Relaxed structures: Zn0.5Cd0.5Se/InP on InP(110)

Each layer is strained to the substrate's lattice, and an alloy is one quasirandom cell.

A superlattice of the two layers (Cd16In32P32Se32Zn16), relaxed in r2SCAN:
128
Lattice="8.3226 0 0 0 11.77 0 0 0 33.2439" pbc="T T T"
Zn 0.025 0.086 0.939
Zn 4.138 5.913 0.933
Cd 4.128 0.064 0.985
Zn 0.026 5.906 0.978
Se 6.357 10.372 1.017
Se 2.085 4.474 1.08
Se 6.243 4.52 1.065
Se 1.96 10.283 1.127
Se 0.002 1.581 2.922
Zn 6.282 2.995 3.007
Se 4.053 7.315 2.958
Zn 2.044 8.721 3.039
Se 4.167 1.71 3.061
Zn 2.048 2.977 3.064
Se 0.125 7.182 3.106
Cd 6.295 8.704 3.067
Se 6.353 4.379 5.017
Se 2.076 10.149 5.021
Cd 4.113 0.048 5.1
Cd 0.045 0.064 5.082
Zn 0.038 5.766 5.122
Cd 4.113 5.779 5.102
Se 1.96 4.25 5.174
Se 6.244 10.289 5.155
Se 4.05 1.575 7.238
Se 0.004 7.064 7.221
Se 0.125 1.454 7.33
Zn 2.05 2.966 7.29
Cd 6.287 2.972 7.258
Se 4.163 7.199 7.325
Cd 2.036 8.748 7.257
Cd 6.295 8.741 7.275
Zn 0.034 0.046 9.331
Se 2.083 4.393 9.309
Zn 0.034 5.784 9.324
Zn 4.123 5.808 9.324
Se 6.358 10.406 9.315
Cd 4.113 0.025 9.365
Se 6.236 4.511 9.407
Se 1.951 10.273 9.414
Se 0.001 1.6 11.235
Se 4.049 7.323 11.244
Zn 2.048 2.99 11.344
Zn 6.277 2.997 11.33
Zn 2.042 8.729 11.327
Cd 6.295 8.716 11.344
Se 4.162 1.716 11.392
Se 0.126 7.183 11.359
Se 6.352 4.371 13.344
Se 2.073 10.145 13.311
Cd 0.042 0.045 13.366
Cd 4.109 0.035 13.417
Zn 0.04 5.764 13.384
Cd 4.111 5.768 13.379
Se 1.962 4.238 13.476
Se 6.24 10.281 13.453
Se 8.322 7.164 15.427
Se 0.108 1.488 15.594
Se 4.04 1.531 15.599
Cd 6.255 3.022 15.626
Se 4.162 7.259 15.562
Cd 2.044 8.855 15.624
Zn 2.051 3.021 15.664
Cd 6.279 8.848 15.663
P 2.076 4.362 17.582
P 6.237 4.431 17.702
In 0.015 5.818 17.728
P 2.072 10.311 17.673
P 6.242 10.347 17.675
In 4.137 5.818 17.77
In 0.01 11.756 17.785
In 4.142 11.755 17.759
In 2.08 2.982 19.724
P 0.002 7.395 19.727
In 6.238 8.868 19.739
P -0.001 1.521 19.795
P 4.158 1.513 19.78
In 6.238 2.98 19.773
P 4.153 7.394 19.761
In 2.078 8.868 19.759
In 4.161 0.022 21.847
P 2.079 4.451 21.813
In 4.16 5.923 21.847
In 8.321 5.923 21.822
P 6.241 10.317 21.839
In 8.32 0.023 21.858
P 6.241 4.453 21.851
P 2.079 10.323 21.851
P 0 1.502 23.93
P 4.161 1.506 23.913
In 2.079 2.977 23.897
In 6.244 2.975 23.924
P 0.001 7.379 23.917
P 4.16 7.383 23.932
In 2.079 8.851 23.929
In 6.243 8.85 23.919
In 0.003 0.028 26.01
In 4.16 0.028 25.987
P 2.081 4.435 25.989
P 6.244 4.439 26.007
In 0.002 5.909 26.004
In 4.161 5.907 26.011
P 2.082 10.326 26.006
P 6.243 10.33 25.991
P 0.003 1.486 28.098
P 4.162 1.486 28.068
In 2.082 2.962 28.069
In 6.244 2.959 28.079
P 0.002 7.387 28.083
P 4.164 7.381 28.089
In 2.084 8.855 28.085
In 6.243 8.855 28.064
P 2.078 4.46 30.133
P 6.251 4.451 30.145
In 0.002 0.02 30.189
In 4.165 0.02 30.154
In 0 5.925 30.174
In 4.167 5.922 30.184
P 2.083 10.311 30.182
P 6.245 10.309 30.156
In 2.068 2.921 32.145
P 4.163 1.522 32.19
In 6.267 2.917 32.165
In 2.068 8.746 32.188
In 6.26 8.749 32.162
P 0.012 1.451 32.293
P 0.003 7.285 32.326
P 4.164 7.318 32.312
